Relaxed structures from a DFT study of interstitial F in amorphous In2O3

They can include metastable forms and reference structures, such as a clean host or a free molecule. Learned potentials proposed many of the starting structures, and made any amorphous part.

A periodic cell (FIn72O108, charge -1), relaxed in r2SCAN:
181
Lattice="13.4333 0 0 0 13.4333 0 0 0 13.4333" pbc="T T T"
O 1.638 7.421 0.019
In 13.005 8.121 0.084
O 11.986 0.338 0.177
In 9.9 6.702 0.212
In 9.761 10.081 0.152
In 2.065 10.78 0.155
In 7.581 1.127 0.313
O 6.838 3.03 0.307
O 1.102 4.035 0.385
O 5.665 7.406 0.406
O 3.97 4.676 0.671
In 12.58 4.796 0.854
In 12.658 11.795 0.932
O 3.062 12.407 0.925
O 11.133 8.425 1.125
O 0.477 9.714 1.133
In 7.994 4.391 1.349
O 6.009 13.381 1.263
O 1.13 1.414 1.442
In 2.734 2.904 1.358
O 6.074 10.116 1.425
In 7.301 8.334 1.477
O 3.428 9.602 1.482
In 10.582 1.12 1.65
O 12.08 2.855 1.661
In 7.488 11.779 1.733
O 8.444 6.532 1.783
O 10.901 5.4 1.986
In 4.918 6.198 1.99
O 0.074 6.505 2.011
O 8.679 9.94 1.974
O 8.637 0.258 2.128
In 1.89 8.281 2.051
O 11.036 11.639 2.31
O 9.223 2.992 2.391
O 6.403 4.918 2.646
O 0.397 12.158 2.62
In 2.133 13.246 2.612
O 3.59 1.467 2.706
O 3.041 6.643 2.744
In 11.582 7.169 2.824
In 4.671 10.491 3.003
In 0.003 2.152 3.194
O 1.811 3.544 3.162
In 5.318 0.41 3.29
O 6.48 2.137 3.344
O 11.728 0.852 3.407
In 1.326 5.546 3.415
O 6.394 7.677 3.368
In 10.213 10.038 3.42
O 6.33 11.88 3.536
In 10.727 3.88 3.594
O 3.612 12.175 3.796
In 8.374 1.577 3.922
O 9.989 7.962 3.934
In 8.186 6.682 4.037
O 1.367 8.772 4.019
In 12.299 12.387 4.042
O 12.707 3.83 4.316
O 1.277 0.915 4.435
In 6.075 3.919 4.465
In 3.011 2.34 4.589
O 12.478 6.962 4.641
O 11.95 10.418 4.605
O 9.579 5.231 4.8
O 4.664 9.409 4.792
O 9.023 10.704 4.933
O 9.976 2.411 4.983
O 4.106 4.11 4.961
O 4.615 0.972 5.305
In 13.022 8.864 5.277
O 7.897 0.214 5.426
O 1.472 5.647 5.393
In 7.284 11.691 5.385
O 6.785 5.699 5.497
In 2.759 8.882 5.516
In 5.927 7.839 5.557
O 7.201 2.875 5.916
In 10.763 6.664 5.897
In 3.66 12.407 5.936
O 8.101 7.927 5.957
O 12.377 13.13 6.119
In 0.184 4.177 6.242
O 1.908 2.84 6.352
In 10.934 1.493 6.506
In 3.207 5.258 6.464
O 3.885 7.288 6.478
O 2.49 10.723 6.513
In 0.691 0.842 6.59
In 6.42 1.01 6.667
In 8.406 4.289 6.712
O 11.273 8.518 6.749
In 9.33 9.582 6.67
O 5.582 12.111 6.659
O 0.926 8.566 6.827
O 12.27 5.57 7.016
O 2.568 0.212 7.183
O 12.727 2.421 7.182
O 7.834 11.005 7.312
O 9.537 5.893 7.506
O 6.114 8.421 7.699
In 3.274 2.094 7.828
O 9.914 3.079 7.831
O 1.538 5.42 7.892
O 10.418 0.24 8.091
In 0.32 7.021 8.069
In 7.765 7.056 8.104
O 10.47 10.899 8.089
O 5.232 1.719 8.17
O 3.812 4.176 8.172
In 1.575 10.128 8.315
In 12.067 12.247 8.285
In 6.058 10.728 8.354
O 7.665 0.61 8.521
In 11.082 4.744 8.52
In 4.185 7.977 8.539
O 7.279 4.892 8.589
O 9.096 8.575 8.623
O 0.181 0.238 8.724
In 8.903 12.129 8.775
In 11.191 8.89 8.917
O 12.944 10.27 8.924
O 4.208 10.019 8.978
O 2.081 8.169 9.191
In 9.365 1.625 9.376
O 1.909 2.468 9.384
In 5.404 4.396 9.444
O 12.177 7.03 9.389
In 13.051 2.082 9.593
O 12.983 4.162 9.562
In 1.936 4.594 9.694
O 4.841 6.437 9.661
O 5.605 12.342 9.776
In 6.102 0.967 9.941
O 1.912 11.373 9.891
O 7.726 10.704 9.988
O 7.782 6.969 10.37
O 10.404 4.95 10.492
O 12.148 12.459 10.523
O 11.159 1.75 10.621
In 3.866 11.383 10.607
O 5.009 2.616 10.658
In 8.255 4.961 10.688
O 9.041 13.109 10.671
O 8.436 2.883 10.756
In 8.47 8.907 10.767
In 0.916 12.908 10.806
O 10.564 9.37 10.906
In 12.43 5.613 11.045
O 1.111 6.049 11.089
In 2.862 2.004 11.243
In 12.379 10.51 11.195
In 1.898 8.131 11.295
O 3.141 13.354 11.342
O 3.05 4.14 11.431
O 0.692 1.48 11.496
O 6.227 4.957 11.494
In 5.844 7 11.473
In 7.083 11.932 11.541
O 13.405 8.817 11.621
O 6.191 8.999 11.556
In 10.724 13.312 11.89
O 6.435 0.495 12.03
In 10.203 3.189 11.997
F 3.7 6.993 11.966
O 3.081 9.757 12.026
O 5.133 11.463 12.381
O 12.175 3.714 12.475
In 5.177 3.546 12.639
O 0.507 11.723 12.562
O 9.071 4.877 12.926
In 2.317 5.488 12.897
O 11.913 6.405 12.907
O 11.234 11.253 12.866
O 8.711 8.36 12.958
O 9.605 1.457 13.153
O 3.803 1.969 13.195
In 4.916 9.47 13.183
O 8.309 11.661 13.216
In 4.499 13.35 13.167
In 13.273 2.026 13.327

A periodic cell (FIn72O108, charge -1), relaxed in HSE06:
181
Lattice="13.4333 0 0 0 13.4333 0 0 0 13.4333" pbc="T T T"
O 1.627 7.395 0.044
O 11.97 0.361 0.135
In 13.006 8.128 0.084
In 9.904 6.772 0.241
In 2.038 10.781 0.161
In 7.578 1.101 0.269
O 6.861 3.023 0.278
O 1.099 4.016 0.359
In 9.815 10.232 0.388
O 5.66 7.412 0.474
O 3.963 4.653 0.654
In 12.584 4.798 0.855
In 12.624 11.823 0.869
O 3.019 12.42 0.913
O 0.487 9.698 1.132
O 11.174 8.375 1.181
In 2.718 2.882 1.331
In 7.998 4.405 1.323
O 5.986 13.42 1.278
O 1.12 1.406 1.406
In 7.271 8.345 1.536
O 3.394 9.621 1.508
O 6.02 10.123 1.475
In 10.557 1.199 1.581
O 12.08 2.841 1.623
O 8.441 6.546 1.781
In 7.412 11.787 1.766
O 10.92 5.383 2.014
In 4.92 6.145 1.979
O 8.643 0.263 2.105
O 0.104 6.434 2.063
In 1.885 8.276 2.051
O 8.576 9.933 2.091
O 10.941 11.339 2.059
O 9.217 3.004 2.369
O 6.404 4.889 2.632
O 0.348 12.165 2.567
In 2.105 13.241 2.598
O 3.567 1.461 2.696
O 3.07 6.653 2.734
In 11.62 7.134 2.847
In 4.632 10.51 3.034
In 13.396 2.116 3.141
O 1.772 3.524 3.13
In 5.301 0.441 3.309
O 11.704 0.742 3.282
O 6.495 2.138 3.413
In 1.425 5.534 3.423
O 6.443 7.662 3.427
In 10.169 10 3.487
In 10.679 3.885 3.605
O 6.298 11.919 3.57
O 3.56 12.175 3.805
In 8.383 1.513 3.873
O 10.013 7.938 3.952
O 1.369 8.756 4.023
In 8.219 6.693 4.066
In 12.358 12.397 4.065
O 12.636 3.723 4.313
O 1.22 0.911 4.39
In 6.075 3.926 4.482
O 11.964 10.446 4.548
In 2.984 2.342 4.56
O 12.482 6.984 4.675
O 4.074 4.142 4.821
O 9.6 5.24 4.829
O 4.641 9.364 4.761
O 9.967 2.334 4.927
O 9.021 10.741 4.994
O 4.591 0.985 5.304
In 13.025 8.889 5.267
O 7.827 0.246 5.44
O 1.472 5.585 5.418
In 7.27 11.716 5.421
O 6.823 5.691 5.497
In 2.758 8.873 5.517
In 5.937 7.844 5.563
In 10.791 6.672 5.92
In 3.643 12.403 5.941
O 7.109 2.944 6.043
O 8.097 7.953 5.99
O 12.361 13.144 6.097
In 0.147 4.12 6.153
O 1.887 2.834 6.319
In 3.255 5.215 6.439
In 10.888 1.526 6.523
O 3.89 7.272 6.461
O 2.499 10.694 6.527
In 0.651 0.855 6.561
O 5.532 11.963 6.616
In 6.402 1.072 6.696
O 11.266 8.56 6.705
In 9.307 9.614 6.723
In 8.348 4.361 6.763
O 0.919 8.554 6.813
O 12.329 5.535 7.025
O 2.502 0.211 7.101
O 12.697 2.427 7.165
O 7.822 11.043 7.379
O 9.566 5.918 7.509
O 6.101 8.417 7.705
In 3.262 2.07 7.787
O 9.892 3.109 7.82
O 4.125 4.019 7.897
O 1.774 5.477 7.997
In 0.413 6.965 8.02
O 10.405 0.268 8.087
In 7.786 7.115 8.141
O 10.471 10.934 8.102
O 5.053 1.269 8.2
In 1.582 10.132 8.321
In 6.025 10.698 8.338
In 12.057 12.282 8.284
In 11.088 4.742 8.503
In 4.154 7.959 8.514
O 7.644 0.661 8.55
O 7.29 4.993 8.634
O 9.151 8.582 8.627
O 0.173 0.269 8.699
In 11.277 8.89 8.84
In 8.901 12.131 8.838
O 12.969 10.319 8.873
O 4.211 9.979 9.009
O 2.076 8.193 9.203
O 12.27 7.039 9.328
In 9.35 1.644 9.388
O 1.949 2.497 9.357
In 5.386 4.455 9.443
In 13.044 2.074 9.591
O 13 4.162 9.587
O 4.83 6.459 9.662
In 1.778 4.571 9.785
O 5.659 12.218 9.839
O 1.941 11.399 9.877
In 6.065 0.877 9.959
O 7.841 10.679 10.105
O 7.812 7.043 10.429
O 10.425 5.01 10.461
O 12.195 12.473 10.499
O 11.171 1.784 10.6
O 5.062 2.639 10.611
In 3.868 11.338 10.637
O 8.492 2.965 10.747
In 8.264 5.025 10.717
O 9.081 13.176 10.654
In 8.656 8.918 10.82
O 10.721 9.277 10.812
In 0.939 12.913 10.799
In 12.393 5.688 11.032
O 1.07 6.062 11.144
In 2.908 2.008 11.199
In 12.391 10.516 11.165
In 1.896 8.126 11.304
O 3.176 13.37 11.32
O 3.032 4.141 11.407
O 0.717 1.488 11.465
O 6.219 5.009 11.5
In 5.845 7.053 11.453
O 6.119 9.03 11.646
In 7.022 11.813 11.618
O 0.011 8.859 11.653
In 10.756 13.33 11.844
O 6.427 0.434 12.024
In 10.214 3.226 11.985
F 3.692 6.984 11.976
O 3.049 9.749 12.053
O 5.073 11.456 12.442
O 12.167 3.728 12.476
In 5.203 3.551 12.618
O 0.507 11.743 12.559
O 11.199 11.282 12.759
O 9.089 4.939 12.922
In 2.314 5.477 12.905
O 11.914 6.415 12.92
O 8.836 8.499 12.992
O 9.588 1.491 13.121
O 3.819 1.983 13.164
In 4.863 9.453 13.249
In 4.475 13.355 13.182
In 13.278 2.038 13.288
O 8.269 11.7 13.292
